Relaxed structures from a DFT study of one Au atom on free-standing monolayer InSe with one Se vacancy in the upper face

They can include metastable forms and reference structures, such as a clean host or a free molecule. Learned potentials proposed many of the starting structures, and made any amorphous part.

A slab (AuIn32Se31, net moment 1 μB), relaxed in r2SCAN+rVV10:
64
Lattice="16.0297 0 0 -8.0149 13.8821 0 0 0 19" pbc="T T F"
Se 1.964 3.459 6.808
Se 5.957 3.454 6.825
Se 9.96 3.468 6.809
Se 13.967 3.479 6.78
Se -0.026 6.91 6.826
Se 3.983 6.921 6.838
Se 7.971 6.944 6.827
Se 11.983 6.944 6.81
Se -2.022 10.385 6.837
Se 1.985 10.393 6.826
Se 5.97 10.402 6.814
Se 10.017 10.406 6.79
Se -4.029 13.831 6.781
Se -0.051 13.858 6.807
Se 3.94 13.871 6.778
Se 15.929 0.029 6.866
In 1.986 1.128 8.044
In 7.997 11.558 8.044
In 5.96 1.131 8.08
In 9.967 1.145 8.069
In 13.89 1.198 8.133
In -0.056 4.588 8.089
In 3.955 4.606 8.112
In 7.961 4.623 8.09
In 11.974 4.625 8.072
In -2.03 8.066 8.098
In 1.973 8.078 8.098
In 5.973 8.101 8.114
In 9.983 8.103 8.085
In -4.027 11.546 8.11
In -0.018 11.552 8.098
In 3.978 11.582 8.092
In 2.102 0.959 10.821
In 8.185 11.538 10.822
In 5.991 1.13 10.868
In 9.933 1.158 10.854
In 13.813 1.227 10.94
In -0.055 4.543 10.877
In 3.935 4.573 10.901
In 7.946 4.633 10.875
In 11.949 4.644 10.857
In -2.005 8.038 10.884
In 1.984 8.068 10.88
In 5.989 8.132 10.904
In 9.998 8.08 10.873
In -3.969 11.512 10.909
In 0.015 11.542 10.884
In 4.011 11.598 10.881
Au 15.923 0.037 11.979
Se 1.931 3.304 12.117
Se 9.952 3.472 12.132
Se 0 6.869 12.146
Se 2.027 10.384 12.148
Se 6.08 10.503 12.121
Se 5.964 3.441 12.154
Se 13.921 3.546 12.203
Se 3.988 6.914 12.156
Se 7.984 6.945 12.158
Se 11.988 6.936 12.16
Se -1.964 10.349 12.162
Se -5.957 10.352 12.216
Se -3.942 13.81 12.221
Se -0.043 13.857 12.157
Se 3.842 13.873 12.211

A slab (AuIn32Se31, net moment 1 μB), relaxed in r2SCAN+rVV10:
64
Lattice="16.0297 0 0 -8.0149 13.8821 0 0 0 19" pbc="T T F"
Au -0.001 2.372 5.953
Se -0.002 0.044 7.419
Se -1.982 3.468 7.635
Se 1.979 3.468 7.634
Se -0.002 6.955 7.647
Se 8.013 0.009 7.707
Se 6.019 3.473 7.688
Se 10.007 3.473 7.688
Se 4.016 6.946 7.699
Se 8.013 6.933 7.701
Se 12.011 6.946 7.699
Se -6.002 10.397 7.659
Se -1.998 10.409 7.654
Se 1.994 10.409 7.654
Se 5.999 10.397 7.659
Se -4.007 13.88 7.658
Se 4.004 13.88 7.657
In 8.013 11.64 8.831
In 1.946 1.117 8.877
In 14.081 1.117 8.877
In -0.002 4.656 8.934
In -1.999 8.104 8.944
In 1.996 8.104 8.944
In -4.001 11.562 8.926
In -0.002 11.559 8.946
In 3.997 11.562 8.927
In 5.992 1.161 8.962
In 10.035 1.161 8.961
In 4.005 4.62 8.952
In 8.013 4.621 8.981
In 12.021 4.62 8.952
In 6.017 8.106 8.969
In 10.009 8.106 8.969
In 1.674 0.982 11.691
In 14.352 0.982 11.691
In 5.948 1.158 11.749
In 10.079 1.158 11.749
In -0.002 4.633 11.718
In 3.992 4.583 11.747
In 12.034 4.583 11.747
In -2.001 8.104 11.733
In 1.998 8.104 11.733
In -4.016 11.57 11.709
In -0.002 11.562 11.733
In 4.012 11.57 11.709
In 8.013 11.863 11.663
In 8.013 4.616 11.771
In 6.036 8.135 11.754
In 9.99 8.135 11.754
Se 3.846 0.015 12.938
Se 12.18 0.015 12.938
Se 1.944 3.343 12.935
Se 14.082 3.343 12.935
Se 8.013 0.008 12.981
Se 6.001 3.456 13.047
Se 10.025 3.456 13.046
Se -0.002 6.935 13.015
Se 4.007 6.941 12.994
Se 8.013 6.945 13.04
Se 12.019 6.941 12.994
Se -2.021 10.422 13.011
Se 2.017 10.422 13.011
Se 6.089 10.52 12.951
Se 9.938 10.52 12.952

A slab (AuIn32Se31, net moment 1 μB), relaxed in r2SCAN+rVV10:
64
Lattice="16.0297 0 0 -8.0149 13.8821 0 0 0 19" pbc="T T F"
Au -5.99 12.709 5.951
Se -8.007 13.877 7.419
Se -6.036 10.456 7.639
Se -4.058 13.881 7.636
Se 7.991 0.025 7.701
Se 11.97 0.016 7.661
Se 1.97 3.492 7.66
Se 5.985 3.497 7.69
Se 9.978 3.494 7.701
Se 13.985 3.508 7.66
Se 11.989 6.949 7.701
Se -0.032 6.968 7.656
Se 3.982 6.956 7.709
Se 7.979 6.95 7.691
Se -2.027 10.425 7.65
Se 1.964 10.425 7.657
Se 5.977 10.431 7.663
In 14.057 1.139 8.827
In 1.907 1.147 8.881
In -0.035 4.657 8.93
In -2.029 8.119 8.946
In 1.963 8.121 8.948
In -4.016 11.574 8.94
In -0.031 11.579 8.946
In 3.964 11.584 8.93
In 7.974 11.659 8.884
In 5.97 1.177 8.952
In 9.996 1.179 8.97
In 3.97 4.629 8.963
In 7.977 4.649 8.982
In 11.992 4.636 8.97
In 5.991 8.129 8.964
In 9.98 8.123 8.953
In 1.657 0.979 11.694
In 14.242 1.032 11.659
In 5.933 1.186 11.747
In -0.034 4.639 11.712
In -2.029 8.117 11.735
In 1.965 8.12 11.735
In 9.954 8.15 11.748
In -4.036 11.584 11.724
In -0.03 11.58 11.735
In 3.979 11.591 11.713
In 7.995 11.962 11.699
In 10.031 1.18 11.755
In 3.944 4.591 11.751
In 12.009 4.604 11.755
In 7.974 4.651 11.772
In 6.011 8.169 11.752
Se 3.836 0.033 12.939
Se 1.904 3.343 12.942
Se 9.904 10.543 12.94
Se 6.07 10.56 12.942
Se 7.983 0.019 12.995
Se 12.122 0.032 12.954
Se 14.048 3.366 12.954
Se 5.962 3.489 13.048
Se 9.991 3.486 13.041
Se -0.031 6.942 13.013
Se 3.981 6.956 12.983
Se 7.974 6.973 13.049
Se 11.989 6.958 12.995
Se -2.041 10.433 13.019
Se 1.987 10.437 13.013

A slab (AuIn32Se31, net moment 1 μB), relaxed in r2SCAN+rVV10:
64
Lattice="16.0297 0 0 -8.0149 13.8821 0 0 0 19" pbc="T T F"
Au 5.968 12.687 5.952
Se 7.969 13.857 7.422
Se 1.99 10.406 7.65
Se 6 10.438 7.638
Se 4.021 13.862 7.636
Se 8.004 0.006 7.701
Se -2.005 3.472 7.66
Se 2.01 3.491 7.659
Se 6.017 3.475 7.703
Se 10.01 3.479 7.69
Se -0.004 6.949 7.656
Se 4.006 6.931 7.701
Se 8.017 6.932 7.69
Se 12.013 6.937 7.709
Se -6.012 10.412 7.66
Se -2 10.407 7.656
Se -3.988 13.88 7.659
In 1.938 1.121 8.821
In 14.085 1.128 8.886
In -0.001 4.638 8.929
In -1.998 8.103 8.949
In 1.993 8.1 8.946
In -4 11.565 8.929
In -0.005 11.561 8.947
In 3.98 11.555 8.94
In 8.02 11.636 8.888
In 5.999 1.16 8.97
In 10.026 1.159 8.952
In 4.003 4.618 8.97
In 8.019 4.632 8.983
In 12.026 4.611 8.964
In 6.015 8.104 8.952
In 10.004 8.112 8.963
In 1.768 1.021 11.655
In 14.343 0.951 11.699
In 10.065 1.167 11.747
In -0.001 4.62 11.712
In -2 8.101 11.736
In 1.994 8.098 11.735
In 6.042 8.134 11.747
In -4.016 11.574 11.712
In -0.006 11.562 11.735
In 4 11.566 11.725
In 7.994 11.95 11.702
In 5.967 1.162 11.755
In 3.989 4.589 11.755
In 8.024 4.634 11.772
In 12.052 4.572 11.751
In 9.984 8.154 11.751
Se 12.157 0.013 12.942
Se 14.092 3.322 12.94
Se 6.089 10.524 12.941
Se 9.922 10.546 12.941
Se 3.877 0.015 12.956
Se 8.014 0.002 12.996
Se 1.95 3.352 12.955
Se 6.007 3.469 13.04
Se 10.034 3.47 13.047
Se -0.004 6.922 13.013
Se 4.007 6.941 12.995
Se 12.013 6.937 12.982
Se 8.021 6.957 13.048
Se -2.023 10.42 13.012
Se 2.004 10.413 13.018

A slab (AuIn32Se31, net moment 1 μB), relaxed in r2SCAN+rVV10:
64
Lattice="16.0297 0 0 -8.0149 13.8821 0 0 0 19" pbc="T T F"
Se 8.014 0.01 6.84
Se -1.98 3.493 6.792
Se 1.978 3.496 6.787
Se 5.999 3.452 6.828
Se 10.029 3.452 6.829
Se -3.994 6.926 6.812
Se 3.99 6.928 6.811
Se 8.013 6.912 6.813
Se -0.002 6.958 6.839
Se -2.013 10.424 6.828
Se 2.009 10.424 6.829
Se 5.997 10.378 6.778
Se 10.028 10.377 6.779
Se -4.009 13.873 6.812
Se 4.007 13.872 6.815
Se 8.017 13.802 6.869
In 1.998 1.173 8.05
In 14.035 1.168 8.048
In 5.995 1.143 8.114
In 10.032 1.143 8.115
In 0 4.643 8.113
In 3.989 4.616 8.085
In 8.014 4.602 8.093
In 12.038 4.615 8.087
In -2.014 8.111 8.101
In 2.01 8.111 8.101
In 6.004 8.08 8.071
In 10.023 8.079 8.072
In 8.013 11.448 8.132
In -4.04 11.559 8.091
In -0.002 11.573 8.1
In 4.036 11.557 8.093
In 14.112 1.341 10.825
In 1.913 1.351 10.827
In 5.958 1.142 10.904
In 10.067 1.141 10.905
In 4.003 4.642 10.873
In 8.014 4.585 10.877
In 12.025 4.64 10.876
In 0 4.709 10.912
In 5.999 8.045 10.856
In 10.026 8.047 10.857
In -2.025 8.145 10.886
In 2.019 8.144 10.887
In 8.005 11.374 10.937
In -4.075 11.582 10.879
In -0.004 11.586 10.882
In 4.067 11.578 10.882
Au 8.016 13.792 11.988
Se 3.86 0.038 12.122
Se 12.164 0.035 12.124
Se 8.013 6.904 12.133
Se -2.033 10.467 12.149
Se 2.024 10.466 12.15
Se 8.013 0.018 12.157
Se 5.992 3.464 12.158
Se 10.036 3.463 12.16
Se -2 3.569 12.219
Se 2.001 3.578 12.222
Se -3.999 6.936 12.162
Se 3.995 6.936 12.161
Se -0.003 7.026 12.166
Se 5.956 10.297 12.209
Se 10.063 10.304 12.205

A slab (AuIn32Se31, net moment 1 μB), relaxed in r2SCAN+rVV10:
64
Lattice="16.0297 0 0 -8.0149 13.8821 0 0 0 19" pbc="T T F"
Se -0.001 0.144 6.549
Se 4.02 0.001 6.994
Se 8.013 0.027 7.041
Se 12.007 0.001 6.994
Se -2.007 3.513 7.007
Se 2.004 3.514 7.005
Se 6.011 3.494 7.039
Se 10.016 3.494 7.039
Se -0.002 6.98 7.026
Se -5.978 10.412 6.978
Se -2.006 10.43 7.039
Se 2.002 10.43 7.039
Se 5.974 10.412 6.977
Se -4.023 6.973 7.057
Se 4.02 6.973 7.057
Se 8.013 6.974 7.095
In 8.013 11.745 7.966
In 1.914 1.117 8.157
In 14.115 1.115 8.157
In 5.992 1.173 8.301
In 10.035 1.173 8.301
In 3.999 4.647 8.304
In 8.013 4.638 8.328
In 12.028 4.646 8.304
In -0.001 4.657 8.273
In -2.007 8.118 8.314
In 2.004 8.118 8.314
In -4.017 11.592 8.296
In -0.002 11.59 8.305
In 4.014 11.592 8.296
In 6.017 8.148 8.361
In 10.009 8.148 8.361
Au 8.009 13.505 10.093
In 8.014 10.903 10.832
In 1.907 1.158 11.084
In 5.983 1.167 11.088
In 10.043 1.168 11.088
In 14.117 1.162 11.085
In 3.999 4.62 11.09
In 8.013 4.621 11.114
In 12.027 4.621 11.09
In -0.001 4.668 11.058
In -2.004 8.119 11.101
In 2.001 8.119 11.101
In 5.977 8.093 11.15
In 10.05 8.093 11.15
In -4.049 11.572 11.083
In -0.001 11.582 11.086
In 4.046 11.572 11.082
Se 3.924 0.023 12.333
Se 8.013 0.021 12.349
Se 12.102 0.023 12.333
Se -1.968 3.453 12.346
Se 1.964 3.45 12.345
Se 5.996 3.469 12.38
Se 10.03 3.469 12.381
Se -3.972 6.916 12.399
Se 3.968 6.915 12.398
Se 8.013 6.937 12.385
Se -0.001 6.956 12.375
Se -2.016 10.445 12.358
Se 2.014 10.445 12.358
Se 5.972 10.411 12.45
Se -5.974 10.411 12.451
